Relaxed surfaces of GaOHF2 (Pnma)

Miller indices refer to the conventional cell with roughly a = 5.2 Å, b = 7.0 Å, c = 5.0 Å. A slab's termination, or an adsorbate's site, needn't be the most stable one. Unless it was free, the lattice is the bulk crystal's, which may come from another functional.

A (011) slab (24 F, 12 Ga, 12 H and 12 O atoms), relaxed in r2SCAN:
60
Lattice="5.3124 0 0 0 8.8396 0 0 0 27.4321" pbc="T T F"
F 5.129 6.716 5.957
Ga 0.236 6.621 7.627
H 2.95 3.328 7.754
F 1.643 5.479 7.89
O 0.709 8.253 8.381
H 1.668 8.398 8.499
F 4.325 5.756 8.607
O 2.968 3.229 8.709
F 3.526 8.526 8.774
H 4.143 2.441 9.413
H 2.957 7.066 9.543
Ga 2.521 4.748 9.59
Ga 4.994 0.209 9.802
O 4.853 2.022 10.001
O 2.444 6.521 10.169
F 0.902 4.308 10.462
F 1.291 8.834 10.811
F 3.571 4.176 11.08
F 4.089 8.317 11.274
Ga 5.099 3.16 11.553
Ga 2.362 7.519 11.779
F 1.34 2.251 12.152
F 0.771 6.599 12.235
F 3.963 1.939 12.587
F 3.384 6.249 12.791
O 5.18 4.253 13.163
O 2.251 8.699 13.252
H 5.057 8.438 13.362
Ga 2.393 1.727 13.675
H 0.566 3.863 13.714
H 3.222 3.942 13.718
Ga 5.049 6.077 13.757
H 2.401 8.206 14.07
O 4.907 7.945 14.18
O 2.523 3.552 14.269
F 0.728 1.555 14.641
F 1.307 5.866 14.845
F 3.427 1.206 15.197
F 3.996 5.554 15.28
Ga 5.018 0.286 15.653
Ga 2.443 4.645 15.879
F 1.433 8.328 16.158
F 0.915 3.629 16.352
F 3.947 7.81 16.621
F 3.558 3.497 16.97
O 5.1 1.283 17.263
O 2.197 5.783 17.431
Ga 2.337 7.596 17.63
Ga 5.178 3.056 17.842
H 0.301 0.739 17.889
H 1.487 5.364 18.02
O 0.312 4.576 18.723
F 0.87 8.118 18.658
F 1.669 2.049 18.825
H 4.324 8.246 18.933
O 3.365 8.391 19.051
F 4.299 2.325 19.542
H 0.294 4.477 19.678
Ga 2.893 1.183 19.805
F 2.473 1.089 21.476

A (101) slab (24 F, 12 Ga, 12 H and 12 O atoms), relaxed in r2SCAN with the first 24 atoms held:
60
Lattice="7.271 0 0 0 7.3138 0 0 0 24.8208" pbc="T T F"
F 4.067 6.415 10.548
F 6.84 6.415 10.548
F 0.431 3.547 10.621
F 3.204 3.547 10.621
H 5.453 2.638 10.931
O 5.453 2.675 11.901
H 1.818 5.254 11.915
F 0.431 1.209 12.015
F 3.204 1.209 12.015
O 1.818 6.221 12.006
Ga 0 3.052 12.41
Ga 3.635 3.052 12.41
Ga 0 6.709 12.41
Ga 3.635 6.709 12.41
F 4.067 4.895 12.806
F 6.84 4.895 12.806
O 5.453 7.197 12.815
H 5.453 0.849 12.906
O 1.818 3.428 12.92
H 1.818 3.466 13.89
F 4.067 2.557 14.199
F 6.84 2.557 14.199
F 0.431 7.002 14.273
F 3.204 7.002 14.273
F 0.362 0.334 7.128
F 3.273 0.334 7.128
H 5.453 6.787 7.287
H 1.818 1.796 7.751
O 1.818 2.687 8.163
O 5.453 6.522 8.22
H 5.453 4.586 8.318
F 0.391 4.969 8.322
F 3.244 4.969 8.322
O 5.453 3.627 8.528
Ga 0.029 6.924 8.736
Ga 3.606 6.924 8.736
Ga 0.075 3.2 8.8
Ga 3.561 3.2 8.8
F 4.079 1.496 9.299
F 6.828 1.496 9.299
O 1.818 7.102 9.376
H 1.818 6.844 10.314
H 5.453 6.573 14.506
O 5.453 6.315 15.445
F 0.443 4.608 15.521
F 3.192 4.608 15.521
Ga 3.71 2.903 16.021
Ga 7.196 2.903 16.021
Ga 3.665 6.493 16.085
Ga 7.242 6.493 16.085
O 1.818 2.477 16.293
F 4.027 1.135 16.498
F 6.879 1.135 16.498
H 1.818 1.517 16.503
O 1.818 6.895 16.601
O 5.453 3.417 16.658
H 5.453 4.307 17.07
H 1.818 6.63 17.534
F 3.998 5.77 17.693
F 6.909 5.77 17.693

A (001) slab (24 F, 12 Ga, 12 H and 12 O atoms), relaxed in r2SCAN:
60
Lattice="5.3124 0 0 0 7.271 0 0 0 29.226" pbc="T T F"
H 4.604 5.453 7.022
F 3.805 0.35 7.445
F 3.805 3.286 7.445
O 0.011 5.453 7.671
Ga 5.227 3.677 8.432
Ga 5.227 7.229 8.432
O 0.413 1.818 8.63
H 1.221 1.818 9.178
H 3.203 1.818 9.307
F 1.574 4.054 9.288
F 1.574 6.852 9.288
F 4.279 4.068 10.022
F 4.279 6.838 10.022
O 2.733 1.818 10.158
Ga 2.612 0.002 10.858
Ga 2.612 3.634 10.858
O 2.49 5.453 11.465
F 1.037 0.448 11.819
F 1.037 3.187 11.819
H 4.693 5.453 11.896
H 1.778 5.453 12.129
F 3.664 0.447 12.41
F 3.664 3.188 12.41
O 5.223 5.453 12.707
Ga 5.26 0.004 13.358
Ga 5.26 3.632 13.358
O 0.024 1.818 13.992
F 1.525 4.074 14.335
F 1.525 6.832 14.335
H 3.314 1.818 14.499
H 0.657 1.818 14.727
F 4.181 4.074 14.891
F 4.181 6.832 14.891
O 2.681 1.818 15.234
Ga 2.604 0.004 15.868
Ga 2.604 3.632 15.868
O 2.566 5.453 16.519
F 1.008 0.447 16.816
F 1.008 3.188 16.816
H 4.434 5.453 17.097
H 2.037 5.453 17.33
F 3.693 0.448 17.407
F 3.693 3.187 17.407
O 5.146 5.453 17.761
Ga 5.268 0.002 18.368
Ga 5.268 3.634 18.368
O 0.077 1.818 19.068
F 1.623 4.068 19.204
F 1.623 6.838 19.204
H 0.547 1.818 19.919
F 4.23 4.054 19.938
F 4.23 6.852 19.938
H 3.877 1.818 20.048
O 3.069 1.818 20.596
Ga 2.571 3.677 20.794
Ga 2.571 7.229 20.794
O 2.667 5.453 21.555
F 1.148 0.35 21.781
F 1.148 3.286 21.781
H 1.948 5.453 22.204

A (012) slab (40 F, 20 Ga, 20 H and 20 O atoms), relaxed in r2SCAN with the first 56 atoms held:
100
Lattice="5.3124 0 0 0 15.3863 0 0 0 28.5368" pbc="T T F"
F 1.067 13.017 11.159
Ga 2.656 0.972 11.299
O 0.077 6.742 11.3
Ga 0 8.665 11.299
O 5.236 10.589 11.298
F 4.245 4.314 11.439
F 3.723 12.823 11.721
H 3.372 6.57 11.796
H 0.716 6.503 11.99
F 1.067 0.251 12.065
F 1.589 8.76 12.346
O 2.579 2.485 12.487
Ga 2.656 4.408 12.487
O 2.733 6.332 12.486
Ga 0 12.101 12.487
F 3.723 0.057 12.627
F 4.245 8.565 12.909
H 4.596 2.313 12.984
H 1.94 2.246 13.177
F 1.589 11.38 13.252
F 1.067 4.503 13.534
Ga 0 0.151 13.675
O 5.236 2.075 13.674
Ga 2.656 7.844 13.675
O 0.077 13.614 13.675
F 4.245 11.186 13.815
F 3.723 4.308 14.097
H 3.372 13.442 14.172
F 1.067 7.123 14.44
H 0.716 13.375 14.365
F 1.589 0.245 14.722
Ga 0 3.587 14.862
O 2.579 9.357 14.863
Ga 2.656 11.28 14.862
O 2.733 13.204 14.862
F 3.723 6.929 15.003
F 4.245 0.051 15.284
H 4.596 9.185 15.359
F 1.589 2.866 15.628
H 1.94 9.118 15.553
F 1.067 11.375 15.91
O 5.236 8.947 16.049
O 0.077 5.1 16.051
Ga 0 7.023 16.05
Ga 2.656 14.716 16.05
F 4.245 2.672 16.19
H 3.372 4.928 16.547
F 3.723 11.18 16.472
H 0.716 4.861 16.741
F 1.067 13.995 16.816
F 1.589 7.117 17.098
O 2.579 0.842 17.239
Ga 2.656 2.766 17.238
O 2.733 4.689 17.237
Ga 0 10.459 17.238
F 3.723 13.801 17.378
F 0.969 14.081 5.753
Ga 0.58 14.432 7.396
O 1.008 0.802 7.88
H 1.961 1.019 7.923
F 4.22 14.25 7.953
F 3.762 1.584 8.114
H 4.725 4.104 8.159
F 1.479 13.27 8.485
H 3.156 11.33 8.619
O 0.076 3.808 8.799
Ga 5.302 1.955 9.01
F 4.011 5.932 9.107
H 3.353 15.099 9.287
O 3.411 11.583 9.509
F 4.721 8.643 9.642
F 1.583 1.973 10.069
Ga 5.254 5.219 10.142
O 2.851 14.895 10.096
Ga 2.617 13.039 10.157
H 4.653 10.827 10.538
F 4.355 1.669 10.617
F 1.59 4.6 10.844
F 4.246 6.831 17.693
F 1.699 9.762 17.92
H 1.997 0.604 17.999
Ga 2.598 6.213 18.394
O 0.195 11.923 18.44
Ga 5.273 13.779 18.38
F 4.239 9.459 18.468
F 2.065 2.788 18.895
O 0.755 15.235 19.028
H 0.697 11.719 19.25
F 1.355 5.5 19.429
Ga 2.646 9.477 19.526
O 2.732 7.623 19.738
H 0.499 0.102 19.918
F 4.135 13.548 20.052
H 2.069 7.327 20.378
F 1.106 9.847 20.423
H 4.618 10.412 20.614
F 1.564 12.567 20.584
O 3.665 10.629 20.656
Ga 3.236 12.385 21.141
F 3.625 12.737 22.784
